Relaxed structures from a DFT study of N on O's site in amorphous In-Ga-Zn oxide (In:Ga:Zn = 2:2:1)

They can include metastable forms and reference structures, such as a clean host or a free molecule. Learned potentials proposed many of the starting structures, and made any amorphous part.

A periodic cell (Ga28In28NO97Zn14, charge -1), relaxed in HSE06:
168
Lattice="12.855 0 0 0 12.855 0 0 0 12.855" pbc="T T T"
Ga 10.017 2.89 0.036
O 5.292 3.658 0.242
O 10.745 7.655 0.287
Zn 7.821 9.676 0.336
O 1.093 7.528 0.359
O 9.665 4.689 0.484
O 8.418 2.248 0.657
In 7.432 4.493 0.784
O 8.184 11.633 0.788
O 11.651 2.584 0.918
Ga 0.482 3.549 0.87
O 3.33 9.117 1.08
O 5.828 9.981 1.082
O 1.123 10.429 1.246
O 3.755 0.732 1.263
O 10.916 10.722 1.385
O 12.752 0.09 1.464
Ga 1.855 0.575 1.531
In 6.123 11.942 1.481
In 5.242 2.136 1.623
O 12.812 5.078 1.707
O 3.25 5.429 1.713
Ga 1.457 8.683 1.802
O 1.569 2.47 1.947
Zn 10.902 5.009 1.981
O 8.468 8.905 1.992
O 7.524 6.098 2.143
In 10.584 8.521 2.212
Ga 12.616 11.143 2.194
Ga 11.583 1.232 2.312
Ga 4.432 9.652 2.515
O 9.87 0.586 2.56
O 6.572 0.785 2.589
O 6.886 3.496 2.6
Zn 1.476 5.706 2.732
Ga 7.175 7.827 2.727
In 9.285 11.4 2.665
O 12.556 9.071 2.848
In 8.363 1.994 2.87
Zn 4.302 6.451 2.91
O 5.364 8.079 2.93
O 9.755 3.685 3.248
O 10.499 6.589 3.176
O 1.979 7.53 3.205
O 4.807 11.449 3.152
O 1.988 0.017 3.287
O 4.318 2.633 3.433
Ga 2.533 2.943 3.485
In 8.628 5.452 3.833
O 10.064 9.82 3.886
O 3.03 9.891 3.914
O 12.224 11.754 3.895
O 12.036 1.839 3.986
O 7.695 11.513 3.963
O 2.309 4.647 4.239
Ga 3.08 11.751 4.264
In 6.026 0.008 4.464
In 5.903 3.631 4.476
O 5.125 5.69 4.547
O 7.775 7.436 4.503
O 12.572 5.037 4.596
Ga 2.113 8.526 4.77
In 0.5 0.442 4.911
O 7.29 1.782 4.883
Ga 11.399 6.393 4.863
In 11.951 9.955 4.867
In 11.026 3.366 5.012
O 1.74 2.299 5.069
Zn 9.227 8.523 5.141
O 4.15 0.036 5.448
O 7.429 4.777 5.453
O 10.053 5.302 5.525
O 1.734 11.76 5.638
Ga 1.015 4.113 5.662
O 11.14 7.998 5.658
Ga 8.157 11.359 5.738
O 3.318 7.587 5.79
O 0.726 9.023 5.868
In 3.641 5.433 5.955
O 9.4 12.746 6.001
Zn 3.35 1.778 6.155
O 4.809 3.137 6.196
In 6.537 6.682 6.171
Ga 8.414 1.463 6.305
O 9.512 2.916 6.385
O 6.57 12.035 6.359
O 8.564 9.76 6.452
O 12.427 3.393 6.668
O 11.296 10.507 6.835
Ga 8.789 4.709 6.879
O 2.019 4.903 6.99
Zn 4.788 11.656 6.969
O 12.733 0.266 7.089
O 5.755 8.373 7.225
O 8.321 6.603 7.299
Ga 12.309 8.38 7.329
Ga 3.894 8.483 7.286
O 5.14 5.47 7.522
O 3.513 10.261 7.522
O 12.746 6.631 7.608
In 1.342 11.251 7.551
In 10.777 12.607 7.584
Ga 5.75 3.701 7.719
O 2.304 1.929 7.79
Ga 9.792 9.783 7.811
Zn 11.915 4.915 7.978
O 8.093 1.144 8.061
O 7.559 3.889 8.098
In 0.236 2.095 8.279
Zn 1.598 6.271 8.406
O 10.609 8.243 8.392
O 10.029 4.971 8.484
O 0.404 9.574 8.519
O 3.191 7.432 8.596
O 10.755 1.562 8.729
Ga 9.496 6.783 8.679
O 4.898 12.408 8.798
O 5.302 2.408 8.943
O 9.846 11.278 8.936
Ga 6.436 8.571 8.971
O 8.098 9.29 9.112
In 3.452 1.128 9.217
In 8.977 2.754 9.188
In 6.595 0.561 9.259
O 0.163 3.989 9.271
N 2.174 12.128 9.311
O 6.428 6.865 9.602
In 4.467 6.296 9.716
In 3.695 10.757 9.787
O 5.133 9.332 10.066
Ga 8.535 10.732 10.119
Ga 0.276 9.591 10.343
O 0.181 1.518 10.363
O 1.679 6.165 10.399
Zn 11.174 1.494 10.633
O 9.393 6.85 10.598
O 7.453 12.035 10.648
O 7.449 1.958 10.654
O 4.203 4.521 10.674
Ga 0.678 4.697 10.836
In 0.97 12.627 10.905
In 5.726 3.15 11.038
O 10.108 3.18 11.04
O 12.065 8.252 11.017
O 2 9.528 11.039
O 4.101 1.518 11.111
O 12.38 11.142 11.092
Zn 7.336 6.65 11.274
Zn 10.117 5.153 11.39
Ga 10.25 8.281 11.421
Zn 2.237 7.642 11.543
O 7.286 4.78 11.624
O 9.501 9.96 11.574
O 12.037 5.418 11.723
O 4.09 7.066 11.804
O 10.123 0.471 11.922
O 4.159 11.209 11.878
In 7.982 0.545 12.23
O 7.017 8.297 12.156
In 5.032 8.952 12.24
O 1.574 3.957 12.299
Ga 4.064 0.193 12.353
In 10.802 11.472 12.361
Ga 12.39 7.021 12.505
In 3.568 4.981 12.614
O 2.05 12.699 12.62
O 5.956 0.538 12.84
Zn 2.463 10.602 12.752
